Relaxed structures from a DFT study of the etch step *Al + *OH + HF(g) → *Al-F + H2O(g) (HF turning OH into H2O) on hydroxylated α-Al2O3(0001), with 5.1 terminal OH and 5.1 bridging OH per nm²

They can include metastable forms and reference structures, such as a clean host or a free molecule. Learned potentials proposed many of the starting structures, and made any amorphous part.

A slab (Al56H28O98), relaxed in r2SCAN+rVV10 with the first 56 atoms held:
182
Lattice="12.5758 0 0 -6.2879 10.891 0 0 0 25" pbc="T T F"
H 12.078 0.426 6.001
H 7.579 1.984 6.002
H 3.086 3.545 6.004
H -1.402 5.098 6.001
H 6.686 6.653 6.001
H 2.189 8.203 6
H -2.3 9.76 6
O 7.993 1.371 6.608
O 3.509 2.935 6.607
O -0.982 4.489 6.608
O 7.103 6.043 6.608
O 2.608 7.594 6.608
O -1.886 9.149 6.608
O 6.199 10.703 6.608
H 1.772 1.181 8.071
H 9.855 2.739 8.071
H 5.36 4.297 8.069
H 0.868 5.855 8.068
H -3.622 7.409 8.069
H 4.464 8.963 8.069
H -0.028 10.52 8.068
Al 7.934 1.521 8.303
Al 3.443 3.078 8.303
Al -1.048 4.633 8.303
Al 7.036 6.189 8.303
Al 2.545 7.744 8.303
Al -1.947 9.3 8.302
Al 6.138 10.855 8.303
O 1.209 1.086 8.858
O 9.293 2.642 8.858
O 4.803 4.198 8.859
O 0.311 5.755 8.858
O -4.18 7.31 8.858
O 3.904 8.866 8.857
O -0.588 10.422 8.857
O 10.981 0.625 9.012
O 3.784 1.529 9.037
O 6.489 2.181 9.012
O -0.707 3.085 9.038
O 1.997 3.737 9.011
O 7.378 4.64 9.038
O -2.493 5.293 9.012
O 2.887 6.196 9.038
O 5.591 6.848 9.012
O -1.605 7.752 9.038
O 1.1 8.405 9.012
O 6.479 9.307 9.038
O -3.392 9.96 9.012
O 1.988 10.864 9.038
Al 5.336 1.127 9.858
Al 0.844 2.683 9.858
Al 8.929 4.239 9.858
Al 4.438 5.794 9.858
Al -0.054 7.351 9.858
Al -4.545 8.906 9.858
Al 3.539 10.462 9.858
Al 2.732 0.521 10.203
Al 10.817 2.076 10.203
Al 6.325 3.632 10.203
Al 1.834 5.188 10.202
Al -2.657 6.744 10.202
Al 5.427 8.3 10.203
Al 0.936 9.856 10.203
O 4.305 0.079 11.097
O 6.746 0.548 11.128
O 9.607 0.964 11.14
O -0.187 1.635 11.098
O 2.254 2.104 11.128
O 5.116 2.52 11.14
O 7.898 3.191 11.098
O 10.339 3.66 11.128
O 0.624 4.076 11.14
O 3.406 4.747 11.098
O 5.848 5.216 11.128
O 8.709 5.631 11.14
O -1.085 6.303 11.098
O 1.356 6.772 11.128
O 4.218 7.187 11.14
O 6.999 7.858 11.098
O -3.135 8.327 11.128
O -0.274 8.744 11.14
O 2.508 9.414 11.098
O 4.949 9.883 11.128
O -4.765 10.299 11.14
Al 12.561 0.004 11.954
Al 8.069 1.56 11.954
Al 3.578 3.117 11.954
Al -0.914 4.672 11.954
Al 7.171 6.228 11.954
Al 2.68 7.783 11.954
Al -1.812 9.339 11.954
Al 5.406 1.031 12.462
Al 0.914 2.587 12.461
Al 8.998 4.143 12.461
Al 4.508 5.699 12.462
Al 0.016 7.254 12.462
Al -4.475 8.81 12.462
Al 3.609 10.366 12.462
O 8.358 0.07 13.276
O 11.221 0.488 13.288
O 1.086 0.956 13.319
O 3.867 1.626 13.276
O 6.729 2.044 13.288
O 9.171 2.512 13.319
O -0.625 3.182 13.275
O 2.238 3.599 13.288
O 4.68 4.068 13.319
O 7.46 4.738 13.276
O -2.254 5.156 13.288
O 0.188 5.624 13.319
O 2.969 6.294 13.276
O 5.831 6.712 13.288
O 8.273 7.179 13.319
O -1.523 7.85 13.276
O 1.34 8.267 13.288
O 3.782 8.735 13.319
O 6.562 9.406 13.276
O -3.152 9.823 13.288
O -0.71 10.291 13.319
Al 2.658 0.514 14.219
Al 10.742 2.071 14.218
Al 6.251 3.626 14.219
Al 1.76 5.182 14.219
Al -2.732 6.738 14.219
Al 5.353 8.294 14.22
Al 0.862 9.849 14.22
Al 8.138 1.465 14.553
Al 3.647 3.02 14.553
Al -0.844 4.577 14.553
Al 7.24 6.132 14.553
Al 2.749 7.688 14.553
Al -1.742 9.244 14.553
Al -6.234 10.8 14.553
O 6.986 0.413 15.406
O 9.688 1.059 15.379
O 2.494 1.968 15.405
O 5.197 2.614 15.379
O -1.998 3.524 15.405
O 0.705 4.17 15.378
O 6.087 5.08 15.406
O 8.79 5.726 15.378
O 1.596 6.636 15.406
O 4.298 7.282 15.379
O -2.896 8.192 15.405
O -0.192 8.838 15.379
O 5.189 9.748 15.406
O -4.684 10.393 15.379
O -0.311 1.503 15.565
O 7.773 3.059 15.564
O 3.281 4.614 15.563
O -1.21 6.17 15.563
O 6.874 7.727 15.563
O 2.383 9.282 15.564
O -2.108 10.837 15.564
Al 5.54 1.068 16.117
Al 1.049 2.625 16.117
Al 9.133 4.181 16.117
Al 4.641 5.736 16.117
Al 0.15 7.291 16.117
Al -4.341 8.848 16.117
Al 3.743 10.404 16.117
H 11.709 1.4 16.355
H 7.219 2.955 16.356
H 2.727 4.51 16.355
H -1.763 6.066 16.356
H 6.321 7.622 16.356
H 1.829 9.179 16.355
H -2.662 10.733 16.356
O 5.478 1.217 17.812
O 0.99 2.776 17.812
O 9.072 4.33 17.811
O 4.58 5.884 17.812
O 0.088 7.439 17.811
O -4.401 8.996 17.811
O 3.683 10.554 17.811
H 5.897 0.607 18.418
H 1.41 2.167 18.417
H 9.489 3.72 18.417
H 4.996 5.271 18.417
H 0.504 6.828 18.417
H -3.982 8.386 18.417
H 4.102 9.944 18.417

A slab (Al56FH29O98), relaxed in r2SCAN+rVV10 with the first 56 atoms held:
184
Lattice="12.5758 0 0 -6.2879 10.891 0 0 0 25" pbc="T T F"
H 12.078 0.426 6.001
H 7.579 1.984 6.002
H 3.086 3.545 6.004
H -1.402 5.098 6.001
H 6.686 6.653 6.001
H 2.189 8.203 6
H -2.3 9.76 6
O 7.993 1.371 6.608
O 3.509 2.935 6.607
O -0.982 4.489 6.608
O 7.103 6.043 6.608
O 2.608 7.594 6.608
O -1.886 9.149 6.608
O 6.199 10.703 6.608
H 1.772 1.181 8.071
H 9.855 2.739 8.071
H 5.36 4.297 8.069
H 0.868 5.855 8.068
H -3.622 7.409 8.069
H 4.464 8.963 8.069
H -0.028 10.52 8.068
Al 7.934 1.521 8.303
Al 3.443 3.078 8.303
Al -1.048 4.633 8.303
Al 7.036 6.189 8.303
Al 2.545 7.744 8.303
Al -1.947 9.3 8.302
Al 6.138 10.855 8.303
O 1.209 1.086 8.858
O 9.293 2.642 8.858
O 4.803 4.198 8.859
O 0.311 5.755 8.858
O -4.18 7.31 8.858
O 3.904 8.866 8.857
O -0.588 10.422 8.857
O 10.981 0.625 9.012
O 3.784 1.529 9.037
O 6.489 2.181 9.012
O -0.707 3.085 9.038
O 1.997 3.737 9.011
O 7.378 4.64 9.038
O -2.493 5.293 9.012
O 2.887 6.196 9.038
O 5.591 6.848 9.012
O -1.605 7.752 9.038
O 1.1 8.405 9.012
O 6.479 9.307 9.038
O -3.392 9.96 9.012
O 1.988 10.864 9.038
Al 5.336 1.127 9.858
Al 0.844 2.683 9.858
Al 8.929 4.239 9.858
Al 4.438 5.794 9.858
Al -0.054 7.351 9.858
Al -4.545 8.906 9.858
Al 3.539 10.462 9.858
Al 2.731 0.521 10.202
Al 10.817 2.077 10.204
Al 6.325 3.632 10.202
Al 1.833 5.188 10.203
Al -2.656 6.744 10.204
Al 5.427 8.3 10.202
Al 0.936 9.855 10.201
O 4.303 0.08 11.094
O 6.746 0.549 11.125
O 9.607 0.966 11.141
O -0.188 1.636 11.1
O 2.253 2.103 11.128
O 5.115 2.52 11.14
O 7.899 3.192 11.098
O 10.341 3.662 11.135
O 0.624 4.075 11.143
O 3.407 4.746 11.096
O 5.849 5.215 11.129
O 8.711 5.63 11.144
O -1.086 6.3 11.1
O 1.355 6.771 11.128
O 4.22 7.188 11.139
O 6.999 7.858 11.098
O -3.137 8.328 11.126
O -0.273 8.744 11.137
O 2.509 9.414 11.096
O 4.949 9.884 11.128
O -4.766 10.299 11.139
Al 8.068 1.56 11.95
Al -1.812 9.34 11.948
Al 12.561 0.004 11.955
Al 3.575 3.115 11.952
Al -0.91 4.673 11.968
Al 7.173 6.228 11.955
Al 2.68 7.782 11.954
Al 5.403 1.03 12.458
Al 0.91 2.587 12.464
Al 9.002 4.145 12.463
Al 4.508 5.699 12.459
Al 0.015 7.256 12.463
Al -4.475 8.808 12.463
Al 3.609 10.364 12.461
O 8.358 0.066 13.274
O 11.22 0.487 13.287
O 1.084 0.955 13.32
O 3.866 1.626 13.276
O 6.73 2.044 13.282
O 9.172 2.516 13.327
O -0.625 3.187 13.289
O 2.237 3.598 13.286
O 4.678 4.067 13.317
O 7.461 4.736 13.279
O -2.255 5.157 13.311
O 0.185 5.623 13.321
O 2.973 6.294 13.267
O 5.833 6.71 13.29
O 8.272 7.176 13.322
O -1.528 7.849 13.264
O 1.344 8.269 13.284
O 3.783 8.735 13.319
O 6.561 9.404 13.276
O -3.155 9.827 13.283
O -0.713 10.294 13.308
Al 2.655 0.513 14.222
Al 10.748 2.069 14.224
Al 6.245 3.625 14.207
Al 1.761 5.181 14.21
Al -2.727 6.743 14.232
Al 5.352 8.295 14.219
Al 0.856 9.846 14.219
Al 8.137 1.454 14.543
Al -1.748 9.246 14.538
Al 3.645 3.017 14.553
Al -0.841 4.598 14.584
Al 7.235 6.137 14.553
Al 2.754 7.687 14.553
Al 6.339 10.796 14.553
O -0.205 8.841 15.344
O 6.983 0.409 15.395
O 9.682 1.057 15.376
O 2.494 1.966 15.406
O 5.199 2.61 15.377
O -1.993 3.524 15.427
O 0.712 4.165 15.385
O 6.09 5.075 15.409
O 8.781 5.724 15.39
O 1.6 6.622 15.38
O 4.305 7.275 15.377
O -2.9 8.194 15.386
O 5.182 9.746 15.404
O -4.689 10.391 15.381
O -0.317 1.497 15.563
O 7.763 3.045 15.565
O 3.284 4.609 15.558
O -1.186 6.191 15.619
O 6.879 7.728 15.574
O 2.384 9.259 15.599
O -2.113 10.835 15.566
Al 5.539 1.059 16.111
Al 1.047 2.616 16.119
Al 9.113 4.164 16.065
Al 4.638 5.729 16.116
Al 0.184 7.325 16.113
Al -4.33 8.849 16.122
Al 3.735 10.402 16.121
H 7.177 2.951 16.335
H 2.714 4.518 16.34
H 11.723 1.372 16.365
H -1.74 6.167 16.444
H 6.313 7.626 16.357
H 1.861 9.085 16.408
H -2.66 10.715 16.361
O 0.476 7.767 17.736
O 5.526 1.22 17.808
O 0.973 2.739 17.815
O 9.017 4.26 17.811
O 4.56 5.876 17.81
O -4.295 8.992 17.819
O 3.748 10.627 17.811
F -2.369 6.34 17.985
H -2.891 5.482 18.067
H -3.776 8.365 18.327
H 5.929 0.574 18.387
H 1.396 2.122 18.411
H 9.325 3.542 18.369
H 4.935 5.249 18.427
H 0.852 7.18 18.392
H 4.142 10.01 18.426

A slab (Al56FH29O98), relaxed in r2SCAN+rVV10 with the first 56 atoms held:
184
Lattice="12.5758 0 0 -6.2879 10.891 0 0 0 25" pbc="T T F"
H 12.078 0.426 6.001
H 7.579 1.984 6.002
H 3.086 3.545 6.004
H -1.402 5.098 6.001
H 6.686 6.653 6.001
H 2.189 8.203 6
H -2.3 9.76 6
O 7.993 1.371 6.608
O 3.509 2.935 6.607
O -0.982 4.489 6.608
O 7.103 6.043 6.608
O 2.608 7.594 6.608
O -1.886 9.149 6.608
O 6.199 10.703 6.608
H 1.772 1.181 8.071
H 9.855 2.739 8.071
H 5.36 4.297 8.069
H 0.868 5.855 8.068
H -3.622 7.409 8.069
H 4.464 8.963 8.069
H -0.028 10.52 8.068
Al 7.934 1.521 8.303
Al 3.443 3.078 8.303
Al -1.048 4.633 8.303
Al 7.036 6.189 8.303
Al 2.545 7.744 8.303
Al -1.947 9.3 8.302
Al 6.138 10.855 8.303
O 1.209 1.086 8.858
O 9.293 2.642 8.858
O 4.803 4.198 8.859
O 0.311 5.755 8.858
O -4.18 7.31 8.858
O 3.904 8.866 8.857
O -0.588 10.422 8.857
O 10.981 0.625 9.012
O 3.784 1.529 9.037
O 6.489 2.181 9.012
O -0.707 3.085 9.038
O 1.997 3.737 9.011
O 7.378 4.64 9.038
O -2.493 5.293 9.012
O 2.887 6.196 9.038
O 5.591 6.848 9.012
O -1.605 7.752 9.038
O 1.1 8.405 9.012
O 6.479 9.307 9.038
O -3.392 9.96 9.012
O 1.988 10.864 9.038
Al 5.336 1.127 9.858
Al 0.844 2.683 9.858
Al 8.929 4.239 9.858
Al 4.438 5.794 9.858
Al -0.054 7.351 9.858
Al -4.545 8.906 9.858
Al 3.539 10.462 9.858
Al 2.732 0.521 10.203
Al 10.817 2.076 10.202
Al 6.324 3.632 10.202
Al 1.835 5.188 10.203
Al -2.657 6.745 10.201
Al 5.427 8.3 10.203
Al 0.935 9.856 10.203
O 4.304 0.079 11.097
O 6.745 0.548 11.127
O 9.606 0.965 11.141
O -0.187 1.635 11.097
O 2.254 2.105 11.128
O 5.115 2.52 11.14
O 7.898 3.192 11.098
O 10.34 3.66 11.128
O 0.625 4.076 11.14
O 3.406 4.747 11.099
O 5.848 5.215 11.129
O 8.71 5.632 11.14
O -1.085 6.303 11.099
O 1.357 6.773 11.13
O 4.218 7.188 11.141
O 7 7.857 11.098
O -3.135 8.326 11.127
O -0.274 8.743 11.14
O 2.507 9.415 11.1
O 4.948 9.883 11.127
O -4.766 10.299 11.138
Al 12.561 0.003 11.952
Al 8.067 1.561 11.954
Al 3.578 3.116 11.957
Al -0.912 4.672 11.951
Al 7.171 6.227 11.953
Al 2.681 7.784 11.958
Al -1.813 9.34 11.954
Al 5.403 1.031 12.462
Al 0.917 2.585 12.463
Al 8.998 4.143 12.457
Al 4.507 5.699 12.463
Al 0.018 7.257 12.462
Al -4.476 8.81 12.461
Al 3.606 10.366 12.462
O 8.355 0.074 13.281
O 11.218 0.488 13.284
O 1.088 0.954 13.318
O 3.865 1.628 13.276
O 6.728 2.044 13.283
O 9.173 2.518 13.322
O -0.623 3.182 13.278
O 2.237 3.601 13.289
O 4.68 4.068 13.32
O 7.465 4.743 13.276
O -2.256 5.153 13.293
O 0.192 5.624 13.319
O 2.97 6.298 13.279
O 5.831 6.714 13.286
O 8.276 7.178 13.324
O -1.521 7.85 13.276
O 1.34 8.271 13.295
O 3.779 8.737 13.322
O 6.56 9.404 13.271
O -3.153 9.818 13.282
O -0.708 10.29 13.317
Al 2.662 0.509 14.229
Al 10.745 2.064 14.217
Al 6.251 3.626 14.22
Al 1.766 5.184 14.221
Al -2.726 6.742 14.22
Al 5.352 8.294 14.223
Al 0.857 9.858 14.225
Al -0.835 4.58 14.546
Al 7.238 6.139 14.549
Al -6.233 10.797 14.546
Al 8.125 1.47 14.555
Al 3.649 3.018 14.557
Al 2.748 7.696 14.56
Al -1.743 9.245 14.552
O 6.975 0.426 15.421
O 9.679 1.072 15.378
O 2.489 1.974 15.409
O 5.198 2.613 15.384
O -1.979 3.528 15.419
O 0.707 4.175 15.385
O 6.089 5.086 15.396
O 8.789 5.729 15.402
O 1.599 6.641 15.411
O 4.297 7.284 15.385
O -2.895 8.192 15.411
O -0.191 8.84 15.385
O 5.183 9.75 15.396
O -4.693 10.391 15.376
O 7.753 3.07 15.537
O -1.214 6.18 15.536
O -2.127 10.835 15.52
O -0.32 1.499 15.551
O 3.283 4.62 15.56
O 6.874 7.73 15.56
O 2.386 9.297 15.582
Al 5.51 1.06 16.132
Al 1.039 2.62 16.113
Al 9.124 4.156 16.051
Al 4.648 5.736 16.119
Al 0.148 7.29 16.116
Al -4.341 8.852 16.122
Al 3.751 10.421 16.119
H 7.191 3.014 16.348
H -1.758 6.099 16.335
H 11.73 1.375 16.36
H 2.729 4.516 16.351
H 6.336 7.616 16.362
H 1.802 9.219 16.355
H -2.611 10.735 16.359
O 5.134 0.838 17.776
O 0.908 2.73 17.809
O 9.035 4.107 17.806
O 4.625 5.849 17.818
O 0.006 7.326 17.81
O -4.465 8.946 17.815
O 3.781 10.632 17.808
F 6.796 3.29 18.023
H 7.744 3.65 18.105
H 9.701 3.616 18.293
H 5.102 5.209 18.349
H 1.326 2.113 18.409
H 0.511 6.774 18.406
H -3.882 8.521 18.44
H 4.211 10.028 18.411
H 5.505 1.371 18.476

A slab (Al56FH29O98), relaxed in r2SCAN+rVV10 with the first 56 atoms held:
184
Lattice="12.5758 0 0 -6.2879 10.891 0 0 0 25" pbc="T T F"
H 12.078 0.426 6.001
H 7.579 1.984 6.002
H 3.086 3.545 6.004
H -1.402 5.098 6.001
H 6.686 6.653 6.001
H 2.189 8.203 6
H -2.3 9.76 6
O 7.993 1.371 6.608
O 3.509 2.935 6.607
O -0.982 4.489 6.608
O 7.103 6.043 6.608
O 2.608 7.594 6.608
O -1.886 9.149 6.608
O 6.199 10.703 6.608
H 1.772 1.181 8.071
H 9.855 2.739 8.071
H 5.36 4.297 8.069
H 0.868 5.855 8.068
H -3.622 7.409 8.069
H 4.464 8.963 8.069
H -0.028 10.52 8.068
Al 7.934 1.521 8.303
Al 3.443 3.078 8.303
Al -1.048 4.633 8.303
Al 7.036 6.189 8.303
Al 2.545 7.744 8.303
Al -1.947 9.3 8.302
Al 6.138 10.855 8.303
O 1.209 1.086 8.858
O 9.293 2.642 8.858
O 4.803 4.198 8.859
O 0.311 5.755 8.858
O -4.18 7.31 8.858
O 3.904 8.866 8.857
O -0.588 10.422 8.857
O 10.981 0.625 9.012
O 3.784 1.529 9.037
O 6.489 2.181 9.012
O -0.707 3.085 9.038
O 1.997 3.737 9.011
O 7.378 4.64 9.038
O -2.493 5.293 9.012
O 2.887 6.196 9.038
O 5.591 6.848 9.012
O -1.605 7.752 9.038
O 1.1 8.405 9.012
O 6.479 9.307 9.038
O -3.392 9.96 9.012
O 1.988 10.864 9.038
Al 5.336 1.127 9.858
Al 0.844 2.683 9.858
Al 8.929 4.239 9.858
Al 4.438 5.794 9.858
Al -0.054 7.351 9.858
Al -4.545 8.906 9.858
Al 3.539 10.462 9.858
Al 2.733 0.521 10.203
Al 10.817 2.076 10.203
Al 6.325 3.632 10.202
Al 1.834 5.189 10.203
Al -2.657 6.745 10.203
Al 5.427 8.3 10.202
Al 0.936 9.855 10.202
O 4.305 0.079 11.097
O 6.746 0.548 11.127
O 9.608 0.965 11.14
O -0.188 1.636 11.098
O 2.253 2.104 11.127
O 5.116 2.52 11.14
O 7.899 3.19 11.098
O 10.34 3.66 11.13
O 0.623 4.075 11.142
O 3.406 4.747 11.096
O 5.848 5.216 11.128
O 8.71 5.631 11.14
O -1.086 6.303 11.1
O 1.356 6.771 11.128
O 4.218 7.187 11.14
O 7 7.859 11.096
O -3.135 8.328 11.128
O -0.273 8.743 11.14
O 2.509 9.413 11.097
O 4.95 9.883 11.128
O -4.765 10.299 11.14
Al 12.56 0.005 11.954
Al 8.07 1.558 11.952
Al 3.576 3.117 11.953
Al -0.913 4.673 11.957
Al 7.171 6.23 11.951
Al 2.68 7.782 11.956
Al -1.811 9.34 11.956
Al 5.405 1.031 12.462
Al 0.913 2.588 12.462
Al 8.999 4.141 12.46
Al 4.507 5.701 12.461
Al 0.017 7.254 12.463
Al -4.476 8.812 12.462
Al 3.611 10.362 12.462
O 8.36 0.069 13.272
O 11.221 0.486 13.287
O 1.086 0.957 13.317
O 3.866 1.627 13.275
O 6.732 2.044 13.285
O 9.174 2.515 13.328
O -0.627 3.182 13.284
O 2.236 3.599 13.287
O 4.679 4.069 13.315
O 7.462 4.736 13.278
O -2.255 5.154 13.294
O 0.188 5.622 13.322
O 2.968 6.293 13.274
O 5.833 6.71 13.286
O 8.274 7.179 13.314
O -1.523 7.852 13.276
O 1.34 8.267 13.287
O 3.784 8.734 13.321
O 6.562 9.403 13.278
O -3.151 9.825 13.288
O -0.711 10.291 13.319
Al 2.657 0.518 14.217
Al 10.747 2.064 14.226
Al 6.245 3.628 14.212
Al 1.763 5.18 14.228
Al -2.732 6.747 14.213
Al 5.355 8.291 14.232
Al 0.86 9.846 14.217
Al 8.137 1.458 14.547
Al 7.236 6.137 14.547
Al 3.647 3.022 14.552
Al -0.843 4.58 14.558
Al 2.753 7.686 14.554
Al -1.744 9.247 14.559
Al -6.232 10.797 14.552
O 6.985 0.407 15.396
O 9.685 1.059 15.381
O 2.495 1.971 15.407
O 5.199 2.613 15.371
O -1.995 3.527 15.429
O 0.701 4.169 15.384
O 6.092 5.081 15.407
O 8.79 5.73 15.374
O 1.597 6.636 15.403
O 4.302 7.274 15.376
O -2.902 8.196 15.407
O -0.193 8.836 15.379
O 5.189 9.75 15.408
O -4.679 10.399 15.373
O -0.316 1.504 15.553
O 7.767 3.047 15.57
O 3.276 4.616 15.55
O -1.21 6.179 15.563
O 6.88 7.721 15.556
O 2.385 9.28 15.564
O -2.103 10.84 15.576
Al 5.547 1.071 16.118
Al 1.047 2.622 16.119
Al 9.114 4.176 16.07
Al 4.64 5.728 16.127
Al 0.157 7.294 16.12
Al -4.351 8.855 16.124
Al 3.742 10.404 16.119
H 7.189 2.952 16.346
H -1.775 6.096 16.348
H 11.732 1.386 16.361
H 2.763 4.497 16.368
H 6.39 7.569 16.382
H 1.833 9.176 16.357
H -2.665 10.738 16.362
O 5.559 1.257 17.808
O 0.934 2.725 17.812
O 8.962 4.394 17.784
O 4.446 5.73 17.813
O 0.115 7.429 17.815
O -4.454 9.04 17.808
O 3.667 10.559 17.813
H 8.012 5.49 18.159
F 7.374 6.224 18.279
H 5.965 0.635 18.411
H 1.384 2.138 18.418
H 5.189 5.635 18.41
H 0.587 6.844 18.406
H -4.378 8.29 18.4
H 4.089 9.955 18.423
H 9.292 3.804 18.462

A slab (Al56FH27O97), relaxed in r2SCAN+rVV10 with the first 56 atoms held:
181
Lattice="12.5758 0 0 -6.2879 10.891 0 0 0 25" pbc="T T F"
H 12.08 0.43 6
H 7.58 1.98 6
H 3.09 3.54 6
H -1.4 5.1 6
H 6.69 6.65 6
H 2.19 8.2 6
H -2.3 9.76 6
O 7.99 1.37 6.61
O 3.51 2.94 6.61
O -0.98 4.49 6.61
O 7.1 6.04 6.61
O 2.61 7.59 6.61
O -1.89 9.15 6.61
O 6.2 10.7 6.61
H 1.77 1.18 8.07
H 9.86 2.74 8.07
H 5.36 4.3 8.07
H 0.87 5.86 8.07
H -3.62 7.41 8.07
H 4.46 8.96 8.07
H -0.03 10.52 8.07
Al 7.93 1.52 8.3
Al 3.44 3.08 8.3
Al -1.05 4.63 8.3
Al 7.04 6.19 8.3
Al 2.54 7.74 8.3
Al -1.95 9.3 8.3
Al 6.14 10.86 8.3
O 1.21 1.09 8.86
O 9.29 2.64 8.86
O 4.8 4.2 8.86
O 0.31 5.75 8.86
O -4.18 7.31 8.86
O 3.9 8.87 8.86
O -0.59 10.42 8.86
O 10.98 0.63 9.01
O 3.78 1.53 9.04
O 6.49 2.18 9.01
O -0.71 3.08 9.04
O 2 3.74 9.01
O 7.38 4.64 9.04
O -2.49 5.29 9.01
O 2.89 6.2 9.04
O 5.59 6.85 9.01
O -1.6 7.75 9.04
O 1.1 8.4 9.01
O 6.48 9.31 9.04
O -3.39 9.96 9.01
O 1.99 10.86 9.04
Al 5.34 1.13 9.86
Al 0.84 2.68 9.86
Al 8.93 4.24 9.86
Al 4.44 5.79 9.86
Al -0.05 7.35 9.86
Al -4.54 8.91 9.86
Al 3.54 10.46 9.86
Al 2.734 0.523 10.205
Al 10.814 2.074 10.205
Al 6.327 3.633 10.204
Al 1.835 5.187 10.201
Al -2.654 6.744 10.202
Al 5.428 8.3 10.202
Al 0.937 9.854 10.202
O 4.306 0.08 11.098
O 6.747 0.548 11.128
O 9.608 0.963 11.143
O -0.188 1.634 11.1
O 2.253 2.105 11.129
O 5.118 2.521 11.14
O 7.899 3.191 11.1
O 10.339 3.659 11.13
O 0.624 4.074 11.141
O 3.407 4.746 11.098
O 5.85 5.215 11.13
O 8.711 5.632 11.141
O -1.084 6.302 11.099
O 1.357 6.771 11.128
O 4.22 7.186 11.142
O 7.001 7.86 11.099
O -3.133 8.329 11.128
O -0.271 8.743 11.14
O 2.509 9.413 11.099
O 4.95 9.884 11.13
O -4.763 10.301 11.142
Al 12.562 0.005 11.957
Al 8.07 1.559 11.956
Al 3.578 3.116 11.954
Al -0.913 4.672 11.954
Al 7.173 6.229 11.954
Al 2.681 7.783 11.954
Al -1.809 9.34 11.955
Al 5.407 1.03 12.463
Al 0.914 2.588 12.464
Al 9 4.141 12.462
Al 4.508 5.699 12.463
Al 0.018 7.254 12.462
Al -4.475 8.811 12.463
Al 3.611 10.365 12.463
O 8.36 0.07 13.276
O 11.222 0.489 13.293
O 1.086 0.957 13.321
O 3.868 1.627 13.273
O 6.732 2.043 13.288
O 9.173 2.513 13.326
O -0.627 3.181 13.28
O 2.239 3.601 13.288
O 4.681 4.069 13.319
O 7.464 4.737 13.281
O -2.254 5.154 13.289
O 0.189 5.623 13.318
O 2.97 6.293 13.277
O 5.834 6.711 13.289
O 8.275 7.179 13.32
O -1.522 7.851 13.274
O 1.341 8.265 13.287
O 3.784 8.734 13.319
O 6.563 9.407 13.278
O -3.15 9.824 13.289
O -0.708 10.291 13.32
Al 2.659 0.515 14.219
Al 10.744 2.069 14.224
Al 6.25 3.625 14.22
Al 1.76 5.182 14.222
Al -2.728 6.741 14.215
Al 5.354 8.296 14.221
Al 0.864 9.846 14.221
Al 8.141 1.458 14.555
Al 3.648 3.021 14.552
Al -0.844 4.577 14.553
Al 7.24 6.135 14.554
Al 2.751 7.687 14.553
Al -1.741 9.245 14.555
Al -6.232 10.803 14.559
O 6.985 0.411 15.405
O 9.692 1.056 15.384
O 2.495 1.967 15.399
O 5.197 2.612 15.375
O -1.997 3.53 15.417
O 0.704 4.171 15.375
O 6.09 5.079 15.407
O 8.794 5.73 15.385
O 1.598 6.637 15.408
O 4.301 7.281 15.378
O -2.895 8.191 15.405
O -0.192 8.836 15.38
O 5.191 9.749 15.409
O -4.682 10.394 15.379
O -1.21 6.176 15.549
O -0.306 1.509 15.578
O 7.768 3.05 15.57
O 3.283 4.612 15.57
O 6.877 7.727 15.567
O 2.381 9.283 15.551
O -2.107 10.838 15.567
Al 5.541 1.068 16.119
Al 1.059 2.632 16.122
Al 9.119 4.172 16.094
Al 4.643 5.735 16.12
Al 0.151 7.291 16.118
Al -4.339 8.849 16.119
Al 3.742 10.397 16.121
H -1.766 6.093 16.34
H 11.703 1.414 16.362
H 7.219 2.935 16.364
H 2.737 4.499 16.366
H 6.321 7.624 16.358
H 1.84 9.181 16.353
H -2.661 10.734 16.358
F 9.017 4.217 17.745
O 5.485 1.231 17.81
O 1.071 2.831 17.809
O 4.594 5.895 17.812
O 0.042 7.41 17.811
O -4.4 9.002 17.812
O 3.632 10.491 17.812
H 5.932 0.651 18.426
H 1.481 2.228 18.428
H 4.978 5.272 18.427
H 0.443 6.797 18.424
H -3.973 8.415 18.433
H 4.062 9.896 18.425
